Relaxed structures: R-3m SnSb2Te4(0001) on F-43m InP(111)B

4 cells of SnSb2Te4(0001) on 4 of InP(111)B, with [11-20] along [10-1]; the film is strained by −3.9% and −3.9% in the plane and +4.5% along its normal. The learned potential PET-MAD placed the film on the substrate, for up to three pairs of terminations. DFT then relaxed up to 6 Å on each side of the interface, with the rest of the substrate held and the rest of the film rigid, and the same atoms of each slab alone.

The interface (28 In, 28 P, 16 Sb, 8 Sn and 32 Te atoms), relaxed in r2SCAN+rVV10:
112
Lattice="8.3241 0 0 -4.162 7.2089 0 0 0 64" pbc="T T F"
In 4.173 2.575 6.859
In -2.222 5.916 6.858
In 2.248 5.921 6.857
P 0.015 0.289 6.975
P -1.818 3.456 6.974
P 1.844 3.461 6.971
P 0.013 7.205 7.043
In 0.009 0.018 9.562
In -2.058 3.595 9.562
In 2.071 3.595 9.56
In 0.01 7.208 9.653
P 4.169 4.805 10.432
P 2.083 1.206 10.45
P 6.259 1.204 10.451
P 0.007 4.796 10.451
In 2.081 1.202 12.991
In 6.243 1.202 12.991
In 0 4.806 12.991
In 4.162 4.806 12.991
P 0 2.403 13.84
P 4.162 2.403 13.84
P -2.081 6.007 13.84
P 2.081 6.007 13.84
In 0 2.403 16.389
In 4.162 2.403 16.389
In -2.081 6.007 16.389
In 2.081 6.007 16.389
P 0 0 17.239
P 4.162 0 17.239
P -2.081 3.604 17.239
P 2.081 3.604 17.239
In 0 0 19.788
In 4.162 0 19.788
In -2.081 3.604 19.788
In 2.081 3.604 19.788
P 2.081 1.202 20.637
P 6.243 1.202 20.637
P 0 4.806 20.637
P 4.162 4.806 20.637
In 2.081 1.202 23.186
In 6.243 1.202 23.186
In 0 4.806 23.186
In 4.162 4.806 23.186
P 0 2.398 23.977
P -2.086 6.01 23.973
P 2.085 6.01 23.977
P 4.161 2.404 24.2
In -0.006 2.246 26.503
In -2.22 6.085 26.501
In 2.212 6.087 26.503
In 4.145 2.409 26.886
P -1.966 3.671 27.433
P 1.941 3.683 27.448
P -0.002 7.072 27.433
P 4.16 7.208 27.673
In -0.025 4.817 28.819
Te 4.198 2.375 30.813
Te 0.033 2.329 30.862
Te -2.099 6.011 30.853
Te 2.157 6.006 30.863
Sb -2.08 3.606 32.544
Sb -0.007 7.197 32.545
Sb 2.074 3.602 32.554
Sb 8.298 0.008 32.797
Te 2.111 1.191 34.668
Te 6.243 1.194 34.667
Te 0.025 4.785 34.659
Te 4.181 4.775 34.669
Sn 0.008 2.391 36.615
Sn 4.17 2.391 36.615
Sn -2.073 5.995 36.615
Sn 2.089 5.995 36.615
Te -2.074 3.594 38.585
Te 2.088 3.594 38.585
Te -4.155 7.198 38.585
Te 0.007 7.198 38.585
Sb 2.09 1.19 40.637
Sb 6.253 1.19 40.637
Sb 0.009 4.794 40.637
Sb 4.171 4.794 40.637
Te 0.008 2.393 42.374
Te 4.17 2.393 42.374
Te -2.073 5.997 42.374
Te 2.089 5.997 42.374
Te -2.075 3.594 45.602
Te 2.087 3.594 45.602
Te -4.156 7.199 45.602
Te 0.006 7.199 45.602
Sb 2.088 1.19 47.338
Sb 6.25 1.19 47.338
Sb 0.007 4.795 47.338
Sb 4.169 4.795 47.338
Te 0.007 2.393 49.389
Te 4.169 2.393 49.389
Te -2.074 5.997 49.389
Te 2.088 5.997 49.389
Sn -2.073 3.592 51.36
Sn 2.089 3.592 51.36
Sn -4.154 7.197 51.36
Sn 0.008 7.197 51.36
Te 2.087 1.193 53.32
Te 6.249 1.193 53.32
Te 0.006 4.797 53.32
Te 4.168 4.797 53.32
Sb 0.013 2.398 55.375
Sb 4.176 2.398 55.375
Sb -2.067 6.003 55.375
Sb 2.095 6.003 55.375
Te -2.071 3.6 57.118
Te 2.091 3.6 57.118
Te -4.152 7.204 57.118
Te 0.01 7.204 57.118

The strained slab of R-3m SnSb2Te4(0001) alone (16 Sb, 8 Sn and 32 Te atoms), relaxed in r2SCAN+rVV10:
56
Lattice="8.3241 0 0 -4.162 7.2089 0 0 0 40.32" pbc="T T F"
Te 0.03 2.378 7.052
Te 4.192 2.378 7.053
Te -2.051 5.981 7.052
Te 2.111 5.983 7.053
Sb 2.076 3.6 8.787
Sb 6.238 3.599 8.787
Sb -0.005 7.204 8.787
Sb 4.158 7.204 8.787
Te 2.104 1.179 10.83
Te 6.266 1.179 10.83
Te 0.023 4.784 10.83
Te 4.185 4.784 10.83
Sn 0.01 2.386 12.787
Sn 4.172 2.386 12.787
Sn -2.071 5.99 12.787
Sn 2.091 5.99 12.787
Te -2.071 3.589 14.757
Te 2.091 3.589 14.757
Te -4.152 7.194 14.757
Te 0.01 7.194 14.757
Sb 2.093 1.185 16.809
Sb 6.255 1.185 16.809
Sb 0.012 4.79 16.809
Sb 4.174 4.79 16.809
Te 0.01 2.388 18.546
Te 4.172 2.388 18.546
Te -2.071 5.992 18.546
Te 2.091 5.992 18.546
Te -2.072 3.589 21.774
Te 2.09 3.589 21.774
Te -4.154 7.194 21.774
Te 0.008 7.194 21.774
Sb 2.09 1.185 23.51
Sb 6.252 1.185 23.51
Sb 0.009 4.79 23.51
Sb 4.171 4.79 23.51
Te 0.009 2.388 25.561
Te 4.171 2.388 25.561
Te -2.072 5.992 25.561
Te 2.09 5.992 25.561
Sn -2.071 3.587 27.532
Sn 2.091 3.587 27.532
Sn -4.152 7.192 27.532
Sn 0.01 7.192 27.532
Te 2.089 1.188 29.492
Te 6.251 1.188 29.492
Te 0.008 4.792 29.492
Te 4.17 4.792 29.492
Sb 0.016 2.393 31.547
Sb 4.178 2.393 31.547
Sb -2.065 5.998 31.547
Sb 2.097 5.998 31.547
Te -2.069 3.595 33.29
Te 2.093 3.595 33.29
Te -4.15 7.199 33.29
Te 0.012 7.199 33.29

The interface (28 In, 28 P, 16 Sb, 8 Sn and 32 Te atoms), relaxed in r2SCAN+rVV10:
112
Lattice="8.3241 0 0 -4.162 7.2089 0 0 0 67.2" pbc="T T F"
P -2.079 6.01 7.569
In -2.077 3.839 9.138
In -3.952 7.098 9.144
In -0.203 7.091 9.145
P 6.247 1.202 9.727
In 2.088 3.614 10.028
P 2.087 1.191 10.318
P -0.014 4.817 10.318
P 4.189 4.822 10.319
In 6.242 1.203 12.507
In 2.081 1.203 12.844
In 0.002 4.806 12.843
In 4.161 4.806 12.845
P 0 2.403 13.604
P 4.162 2.403 13.604
P -2.081 6.007 13.604
P 2.081 6.007 13.604
In 0 2.403 16.152
In 4.162 2.403 16.152
In -2.081 6.007 16.152
In 2.081 6.007 16.152
P 0 0 17.002
P 4.162 0 17.002
P -2.081 3.604 17.002
P 2.081 3.604 17.002
In 0 0 19.551
In 4.162 0 19.551
In -2.081 3.604 19.551
In 2.081 3.604 19.551
P 2.081 1.202 20.4
P 6.243 1.202 20.4
P 0 4.806 20.4
P 4.162 4.806 20.4
In 2.081 1.202 22.949
In 6.243 1.202 22.949
In 0 4.806 22.949
In 4.162 4.806 22.949
P 0 2.403 23.799
P 4.162 2.403 23.799
P -2.081 6.007 23.799
P 2.081 6.007 23.799
In -0.013 2.39 26.35
In 4.148 2.41 26.352
In -2.105 6.021 26.351
In 2.085 6.023 26.351
P 8.316 0.004 27.188
P -2.075 3.618 27.206
P 2.049 3.621 27.207
P -0.01 7.196 27.206
In 8.316 0.002 29.74
In 4.145 0.369 29.731
In 2.395 3.419 29.731
In 5.913 3.43 29.73
P 2.015 1.174 30.812
P 6.288 1.174 30.795
P 4.15 4.871 30.81
Te 4.142 2.419 33.399
Te -0.014 2.451 33.373
Te -2.078 6.011 33.366
Te 2.037 6.002 33.373
Sb 4.12 0.025 35.105
Sb 8.28 0.03 35.111
Sb 2.042 3.631 35.123
Sb 6.204 3.636 35.105
Te 2.043 1.215 37.204
Te 6.213 1.223 37.199
Te -0.033 4.829 37.234
Te 4.134 4.838 37.203
Sn -0.044 2.432 39.126
Sn 4.118 2.432 39.126
Sn -2.125 6.036 39.126
Sn 2.037 6.036 39.126
Te 4.118 0.03 41.096
Te 8.28 0.03 41.096
Te 2.037 3.635 41.096
Te 6.199 3.635 41.096
Sb 2.039 1.231 43.148
Sb 6.201 1.231 43.148
Sb -0.042 4.835 43.148
Sb 4.12 4.835 43.148
Te -0.044 2.434 44.886
Te 4.118 2.434 44.886
Te -2.125 6.038 44.886
Te 2.037 6.038 44.886
Te 4.117 0.031 48.113
Te 8.278 0.031 48.113
Te 2.035 3.635 48.113
Te 6.197 3.635 48.113
Sb 2.036 1.231 49.849
Sb 6.199 1.231 49.849
Sb -0.045 4.836 49.849
Sb 4.117 4.836 49.849
Te -0.045 2.434 51.901
Te 4.117 2.434 51.901
Te -2.126 6.038 51.901
Te 2.036 6.038 51.901
Sn 4.118 0.029 53.871
Sn 8.28 0.029 53.871
Sn 2.037 3.633 53.871
Sn 6.199 3.633 53.871
Te 2.035 1.234 55.831
Te 6.197 1.234 55.831
Te -0.046 4.838 55.831
Te 4.116 4.838 55.831
Sb -0.038 2.439 57.886
Sb 4.124 2.439 57.886
Sb -2.119 6.043 57.886
Sb 2.043 6.043 57.886
Te 4.12 0.036 59.629
Te 8.282 0.036 59.629
Te 2.039 3.641 59.629
Te 6.201 3.641 59.629
